Relaxed surfaces of GaAsSi2Ge2 (P212121)

Miller indices refer to the conventional cell with roughly a = 5.3 Å, b = 5.3 Å, c = 18.9 Å. A slab's termination, or an adsorbate's site, needn't be the most stable one. Unless it was free, the lattice is the bulk crystal's, which may come from another functional.

A (001) slab (4 As, 4 Ga, 8 Ge and 8 Si atoms), relaxed in r2SCAN with the first 12 atoms held:
24
Lattice="5.3194 0 0 0 5.3335 0 0 0 30.9967" pbc="T T F"
Ga 4.543 2.186 11.636
Si 0.95 0.455 11.728
As 2.734 1.306 13.073
As 0.075 4.027 13.071
Si 3.61 4.879 14.416
Ga 1.883 3.148 14.508
Ge 4.462 0.438 16.489
Ge 0.892 2.192 16.508
Si 2.661 1.294 17.833
Si 5.318 3.961 17.829
Ge 3.517 3.104 19.174
Ge 1.768 4.859 19.154
Ge 1.04 2.411 6.624
Ge 4.739 0.79 7.464
Si 2.577 1.428 8.286
Si 0.061 3.966 8.281
Ge 3.566 3.15 9.627
Ge 1.809 4.907 9.652
Ga 0.769 0.477 21.156
Si 4.364 2.206 21.247
As 2.548 1.413 22.623
As 5.283 3.937 22.599
Ga 3.09 4.533 23.541
Si 1.464 2.88 24.257

A (101) slab (8 As, 8 Ga, 16 Ge and 16 Si atoms), relaxed in r2SCAN:
48
Lattice="5.3194 0 0 0 19.771 0 0 0 24.2856" pbc="T T F"
Si 2.493 16.554 6.796
Ga 1.147 14.703 7.71
Ge 1.345 18.343 7.844
As 2.648 12.732 8.044
As 5.295 2.688 8.096
Ge 4.841 8.521 8.146
Ga 1.73 0.948 8.376
Ge 0.99 6.662 8.776
Si 4.304 14.278 8.804
Ge 3.352 16.497 9.154
Si 2.813 8.057 9.461
Si 3.682 1.731 9.599
Si 0.822 4.38 9.58
Si 5.214 17.956 9.698
Ge 1.015 9.64 9.922
Si 1.721 11.985 10.126
As 2.699 3.515 10.803
As 5.235 13.437 10.821
Ge 1.686 16.957 10.962
Ge 4.495 0.011 11.059
Ga 4.534 5.068 11.289
Ge 3.63 7.294 11.569
Ga 3.375 12.264 11.913
Si 0.079 8.841 12.017
Si 2.739 18.657 12.268
Ga 0.716 15.234 12.373
Ge 0.97 0.433 12.716
Ga 1.874 2.66 12.997
Ge 1.835 7.716 13.226
Ge 4.346 10.541 13.323
As 0.039 4.212 13.483
As 2.576 14.061 13.464
Si 4.38 15.513 14.159
Ge 3.674 17.858 14.364
Si 2.554 9.542 14.588
Si 3.481 3.347 14.706
Si 1.023 5.996 14.686
Si 0.153 19.441 14.825
Ge 0.692 11.001 15.132
Ge 3.649 1.065 15.509
Si 1.644 13.22 15.481
Ga 4.389 6.779 15.91
Ge 2.181 18.977 16.14
As 2.635 5.039 16.19
As 5.308 14.766 16.242
Ge 4.005 9.155 16.441
Ga 3.806 12.796 16.575
Si 5.153 10.944 17.489

A (112) slab (12 As, 12 Ga, 24 Ge and 24 Si atoms), relaxed in r2SCAN with the first 24 atoms held:
72
Lattice="7.5328 0 0 -0.0201 20.4741 0 0 0 22.9599" pbc="T T F"
Ga 4.746 7.762 10.472
As 2.846 6.183 10.556
As 6.65 6.171 10.593
Si 0.865 17.862 10.57
As 2.73 16.384 10.656
As 6.535 16.367 10.69
Ge 2.172 2.279 11.087
Ge 7.227 2.297 11.094
Ge 3.452 12.497 11.134
Ge 5.93 12.515 11.142
Ge 0.953 9.572 11.282
Ge 4.659 19.828 11.288
Si 0.983 7.19 11.667
Ga 3.548 4.149 11.798
Si 5.994 4.234 11.832
Ga 4.635 17.461 11.832
Ga 2.076 14.348 11.895
Si 7.164 14.433 11.929
Si 6.562 0.355 12.347
Si 2.793 0.358 12.351
Si 2.839 10.571 12.401
Si 6.607 10.576 12.4
Ge 4.722 9.116 12.488
Ge 0.895 19.335 12.479
As 6.532 7.498 6.758
As 2.961 7.423 6.851
As 6.521 17.74 6.994
As 2.718 17.689 7.071
Ga 0.964 8.581 7.538
Ge 2.11 13.877 7.612
Ge 0.925 0.673 7.699
Ge 3.517 3.685 7.727
Si 4.647 18.77 7.723
Ge 4.678 10.763 8.04
Si 4.77 8.38 8.075
Ge 5.791 3.781 8.162
Ga 7.341 5.656 8.206
Ge 7.368 13.98 8.165
Si 2.259 5.651 8.284
Ga 5.761 15.811 8.315
Ga 0.832 18.79 8.28
Si 3.317 15.817 8.387
Si 2.739 1.705 8.811
Si 6.619 1.662 8.812
Si 6.597 11.861 8.891
Si 2.805 11.952 8.88
Ge 4.664 0.293 8.986
Ge 0.966 10.467 9.012
Ga 1.039 6.335 13.952
As 2.946 4.755 14.136
As 6.591 4.843 14.068
Si 4.621 16.46 14.059
As 2.871 14.827 14.227
As 6.441 14.907 14.189
Ge 5.878 1.062 14.602
Ge 3.394 1.151 14.594
Ge 4.76 7.996 14.726
Ge 7.323 11.11 14.656
Ge 2.253 11.218 14.651
Ga 0.101 2.752 14.825
Ga 0.931 16.109 14.781
Ge 0.869 18.497 14.83
Ga 5.533 12.707 15.003
Si 6.259 19.348 15.314
Si 2.991 19.41 15.332
Si 4.755 5.66 15.449
Si 6.874 8.92 15.439
Si 2.669 8.988 15.446
Si 2.305 3.014 15.682
Si 3.322 13.05 15.844
Ge 4.61 17.852 16.061
Ge 1.026 7.484 16.249

A (112) slab (12 As, 12 Ga, 24 Ge and 24 Si atoms), relaxed in r2SCAN with the first 24 atoms held:
72
Lattice="7.5328 0 0 -0.0201 20.4741 0 0 0 22.9599" pbc="T T F"
Ga 4.746 7.762 10.472
As 2.846 6.183 10.556
As 6.65 6.171 10.593
Si 0.865 17.862 10.57
As 2.73 16.384 10.656
As 6.535 16.367 10.69
Ge 2.172 2.279 11.087
Ge 7.227 2.297 11.094
Ge 3.452 12.497 11.134
Ge 5.93 12.515 11.142
Ge 0.953 9.572 11.282
Ge 4.659 19.828 11.288
Si 0.983 7.19 11.667
Ga 3.548 4.149 11.798
Si 5.994 4.234 11.832
Ga 4.635 17.461 11.832
Ga 2.076 14.348 11.895
Si 7.164 14.433 11.929
Si 6.562 0.355 12.347
Si 2.793 0.358 12.351
Si 2.839 10.571 12.401
Si 6.607 10.576 12.4
Ge 4.722 9.116 12.488
Ge 0.895 19.335 12.479
As 2.96 7.418 6.843
As 6.537 7.493 6.751
As 6.528 17.759 7.021
As 2.704 17.71 7.094
Ga 0.965 8.576 7.537
Ge 0.912 0.703 7.58
Ge 2.114 13.884 7.588
Si 4.643 18.78 7.733
Ge 3.521 3.678 7.777
Si 4.772 8.362 8.065
Ge 4.679 10.736 8.143
Ge 5.797 3.766 8.169
Ga 7.337 5.648 8.208
Ge 7.369 13.993 8.152
Si 2.258 5.649 8.286
Ga 5.756 15.823 8.311
Ga 0.83 18.852 8.308
Si 3.312 15.827 8.384
Si 6.641 1.648 8.807
Si 2.699 1.685 8.805
Si 6.614 11.872 8.897
Si 2.793 11.966 8.881
Ge 4.658 0.31 8.986
Ge 0.969 10.462 9.011
Ga 1.039 6.342 13.955
Si 4.623 16.452 14.05
As 2.949 4.762 14.138
As 6.587 4.85 14.068
As 2.869 14.825 14.226
As 6.443 14.903 14.189
Ge 5.879 1.076 14.602
Ge 3.392 1.167 14.596
Ge 4.758 7.988 14.722
Ge 7.32 11.104 14.658
Ge 2.253 11.211 14.653
Ga 0.103 2.764 14.825
Ga 0.931 16.123 14.753
Ge 0.866 18.51 14.838
Ga 5.53 12.7 15.011
Si 2.991 19.422 15.311
Si 6.259 19.363 15.307
Si 6.869 8.913 15.444
Si 4.756 5.659 15.464
Si 2.668 8.98 15.452
Si 2.305 3.026 15.69
Si 3.315 13.048 15.849
Ge 4.607 17.86 16.03
Ge 1.024 7.484 16.262

A (104) slab (12 As, 12 Ga, 24 Ge and 24 Si atoms), relaxed in r2SCAN:
72
Lattice="5.3194 0 0 0 28.5936 0 0 0 22.8728" pbc="T T F"
Ge 4.461 1.272 6.848
As 0.02 6.157 6.869
Ge 3.385 11.83 6.923
As 5.268 20.28 6.855
Ge 4.438 15.74 7.009
Ge 3.441 25.899 6.983
Si 5.042 27.646 7.44
Si 4.969 13.507 7.57
Si 0.692 8.202 7.716
Ga 0.587 22.478 7.674
Ga 1.706 4.614 7.837
Si 1.526 19.019 7.962
Ge 0.941 2.354 8.227
Ga 4.442 10.027 8.241
Ge 0.898 16.789 8.418
Si 4.354 24.167 8.422
Ge 1.872 27.291 8.41
Ge 1.851 13.1 8.53
Si 2.819 0.9 8.607
Si 3.648 5.944 8.564
As 2.784 8.166 8.737
Ga 3.572 20.132 8.726
Si 2.79 15.335 8.761
As 2.72 22.47 8.879
Si 0.079 2.946 10.402
As 0.114 10.185 10.549
Si 0.08 17.328 10.647
As 0.013 24.409 10.594
Ga 0.885 26.737 10.597
Ge 4.551 5.199 10.675
Si 1.044 12.371 10.709
Ge 3.592 1.407 10.841
Ge 4.507 19.523 10.883
Ge 3.616 15.761 10.969
Ga 1.938 8.561 11.084
Si 1.806 22.871 11.051
Ga 4.598 13.694 11.788
Si 4.466 27.978 11.822
Ge 0.956 6.495 11.904
Ge 1.847 2.733 11.989
Ge 0.932 20.849 12.032
Si 2.74 4.928 12.226
Si 3.704 9.884 12.164
Ge 1.892 17.057 12.198
As 2.773 12.071 12.324
Ga 3.544 24.113 12.276
As 2.672 26.44 12.279
Si 2.738 19.309 12.471
As 0.06 28.379 13.993
Ga 0.912 2.124 14.147
Si 0.131 6.921 14.112
As 0.125 14.09 14.135
Ge 4.511 9.156 14.343
Si 0.988 16.312 14.309
Si 0.159 21.355 14.266
Ge 3.558 5.467 14.454
Ge 4.532 23.558 14.463
Si 1.694 26.683 14.45
Ga 1.783 12.229 14.632
Ge 3.6 19.902 14.646
Si 4.185 3.237 14.91
Ga 4.365 17.641 15.036
Si 3.351 14.053 15.157
Ga 3.247 28.371 15.199
Si 2.309 8.749 15.303
Si 2.383 23.204 15.433
Ge 1.779 6.516 15.864
Ge 0.725 10.426 15.95
Ge 0.781 24.95 15.89
As 2.609 1.976 16.017
As 2.68 16.099 16.004
Ge 1.801 20.984 16.025

A (014) slab (12 As, 12 Ga, 24 Ge and 24 Si atoms), relaxed in r2SCAN:
72
Lattice="5.3335 0 0 0 28.5513 0 0 0 22.905" pbc="T T F"
As 1.266 6.756 6.859
Ge 4.734 15.406 6.943
As 1.346 21.167 6.915
Ge 0.473 25.846 6.921
Ge 0.48 11.472 6.979
Ge 4.797 1.244 7.05
Si 0.976 13.701 7.529
Si 1.065 28.066 7.521
Ga 1.985 4.626 7.709
Si 1.949 19.066 7.714
Ga 2.991 8.126 7.942
Si 2.93 22.552 7.906
Ga 0.389 17.251 8.233
Ge 2.261 24.771 8.301
Ge 2.283 10.411 8.358
Si 0.416 2.963 8.479
Ge 3.179 14.143 8.492
Ge 3.222 28.402 8.483
Si 5.015 6.9 8.643
Si 4.131 11.91 8.708
Ga 4.881 21.358 8.719
Si 4.174 26.198 8.679
As 4.018 19.052 8.807
As 4.136 4.674 8.876
Si 1.394 9.906 10.543
As 1.401 17.085 10.531
Si 1.449 24.183 10.53
Si 2.305 14.869 10.645
Ga 2.27 0.424 10.687
As 1.373 2.719 10.662
Ge 0.522 7.667 10.778
Ge 0.572 21.981 10.825
Ge 4.936 11.447 10.913
Ge 4.967 25.739 10.916
Si 3.178 18.631 11.007
Ga 3.236 4.323 11.172
Ga 0.569 13.516 11.733
Si 0.512 27.759 11.898
Ge 2.269 6.392 11.992
Ge 2.3 20.651 11.989
Ge 3.189 10.172 12.127
Ge 3.239 24.409 12.08
As 4.04 15.12 12.243
Ga 4.937 17.415 12.218
Si 4.972 2.97 12.26
As 4.067 0.754 12.375
Si 4.061 7.933 12.362
Si 4.115 22.208 12.375
As 1.469 13.165 14.029
As 1.351 27.338 14.098
Si 1.464 5.929 14.197
Si 1.507 20.192 14.226
Ga 2.215 25.032 14.186
Si 2.349 10.939 14.262
Ge 0.513 3.696 14.413
Si 3.083 14.876 14.426
Ge 0.556 17.988 14.422
Ge 4.949 7.428 14.547
Ge 4.928 21.619 14.604
Ga 3.056 0.588 14.672
Ga 0.324 9.712 14.963
Si 0.263 23.838 14.999
Ga 4.652 13.213 15.196
Si 4.616 27.324 15.191
Si 3.643 4.137 15.376
Si 3.732 18.324 15.384
Ge 3.146 6.367 15.926
Ge 2.13 16.595 15.855
Ge 2.067 2.433 15.962
As 3.932 11.083 16.046
Ge 3.14 20.544 15.984
As 4.013 25.223 15.99

A (111) slab (12 As, 12 Ga, 24 Ge and 24 Si atoms), relaxed in r2SCAN with the first 27 atoms held:
72
Lattice="7.5328 0 0 3.7564 19.407 0 0 0 25.1679" pbc="T T F"
Ge 2.172 1.851 10.665
Ge 7.227 1.87 10.668
Ge 4.722 8.829 10.808
Ga 3.548 3.819 11.027
Si 5.994 3.909 11.044
Si 4.642 16.354 11.038
As 6.507 14.915 11.39
As 10.311 14.906 11.426
Ge 8.435 18.417 11.391
Si 2.793 0.19 12.255
Si 6.562 0.186 12.251
Ga 8.412 16.187 12.352
Ge 2.174 11.198 12.566
Ge 7.229 11.179 12.561
Ge 4.671 18.148 12.651
Ga 8.522 6.402 12.765
Ga 5.853 13.137 12.976
Si 3.407 13.227 12.994
As 6.622 4.864 13.133
As 2.894 4.86 13.171
Ge 4.729 8.329 13.235
Si 4.759 6.056 14.043
Si 2.851 9.518 14.153
Si 6.615 9.513 14.155
Ge 3.471 1.139 14.363
Ge 5.949 1.12 14.36
Ge 8.499 8.098 14.503
Ge 5.81 2.527 6.923
Si 2.273 4.821 7.098
As 10.306 15.567 7.53
Ge 3.595 2.876 7.614
Ga 7.589 4.059 7.562
As 6.511 15.535 7.609
Ge 4.638 19.069 7.707
Si 8.439 16.718 8.067
Si 2.742 0.84 8.526
Si 6.567 0.906 8.527
Ga 4.626 16.816 8.601
Ge 5.871 11.904 8.982
Ge 8.428 18.909 8.962
Ge 8.466 9.03 9.215
Ga 9.549 13.904 9.193
Si 7.103 13.945 9.263
As 2.699 5.527 9.399
As 6.747 5.534 9.441
Ge 3.601 12.077 9.438
Ga 4.703 6.787 9.614
Si 8.502 6.902 10.373
Si 2.73 10.111 10.433
Si 6.688 10.163 10.423
Ga 7.333 3.118 14.802
Si 2.264 3.191 14.788
Si 8.42 15.676 14.753
As 10.215 14.114 15.124
Ge 4.694 17.724 15.093
As 6.682 14.047 15.17
Ga 4.724 15.369 15.439
Si 10.029 18.509 15.524
Si 6.685 18.765 15.847
Ge 6.026 10.59 16.246
Ge 3.561 10.477 16.274
Ga 9.302 12.11 16.318
Ga 4.785 5.565 16.432
Ge 8.384 17.264 16.641
As 2.898 3.994 16.939
Si 8.492 5.232 16.936
Ge 8.527 7.595 16.942
As 6.613 3.991 17.028
Si 7.098 12.603 17.095
Si 3.172 8.467 17.447
Si 6.383 8.555 17.451
Ge 4.804 7.132 18.469

A (110) slab (12 As, 12 Ga, 24 Ge and 24 Si atoms), relaxed in r2SCAN with the first 24 atoms held:
72
Lattice="7.5328 0 0 0 19.038 0 0 0 24.1394" pbc="T T F"
Ga 4.766 6.195 10.736
Ge 0.973 8.177 10.824
Ge 0.922 17.715 10.823
Si 4.662 15.622 10.878
Si 6.57 0.002 11.441
As 2.866 4.758 11.396
As 6.67 4.761 11.434
Si 2.806 19.036 11.439
Si 2.859 9.517 11.496
Si 6.628 9.521 11.494
As 2.799 14.277 11.539
As 6.527 14.28 11.501
Si 1.003 6.103 12.057
Ge 4.742 8.196 12.112
Ge 4.691 17.696 12.111
Ga 0.899 15.714 12.199
Ge 2.192 1.323 13.326
Ge 7.247 1.342 13.325
Ga 3.568 3.324 13.299
Si 6.014 3.416 13.298
Ge 7.249 10.842 13.376
Ge 2.194 10.861 13.376
Ga 5.873 12.843 13.403
Si 3.427 12.935 13.403
Ge 4.655 17.598 6.783
Ge 4.77 8.02 7.098
As 6.535 4.575 7.356
As 2.982 4.568 7.472
As 2.806 14.242 7.525
As 6.535 14.236 7.622
Ga 0.963 5.874 7.653
Si 0.936 15.471 7.838
Si 3.056 18.788 8.027
Si 6.261 18.746 8.054
Si 3.105 9.208 8.193
Si 6.424 9.239 8.177
Si 4.801 5.893 8.298
Ge 0.993 8.187 8.319
Ge 0.901 17.775 8.317
Ga 4.634 15.651 8.434
Ga 7.325 3.454 9.419
Si 2.236 3.498 9.461
Ga 2.088 12.985 9.536
Ge 5.949 1.441 9.62
Ge 3.488 1.452 9.638
Si 7.184 13.042 9.564
Ge 3.473 10.988 9.67
Ge 5.94 11 9.685
Ga 1.006 6.101 14.487
Ge 4.738 8.056 14.587
Si 0.923 15.787 14.641
Ge 4.68 17.868 14.579
As 2.945 4.785 15.234
As 6.571 4.814 15.162
Si 2.66 18.942 15.238
Si 6.515 9.502 15.281
Si 3.005 9.57 15.292
As 2.703 14.281 15.262
As 6.703 14.254 15.298
Ga 4.732 15.612 15.314
Si 6.661 19.015 15.27
Ge 1.004 8.342 15.369
Si 4.752 6.139 16.092
Ge 0.886 17.617 16.24
Ge 3.563 1.749 16.463
Ga 0.016 3.051 16.626
Ge 5.808 11.349 16.614
Ga 1.839 12.488 16.81
Ge 5.826 1.383 17.032
Si 2.254 3.586 17.232
Ge 3.593 10.841 17.246
Si 7.16 13.157 17.434
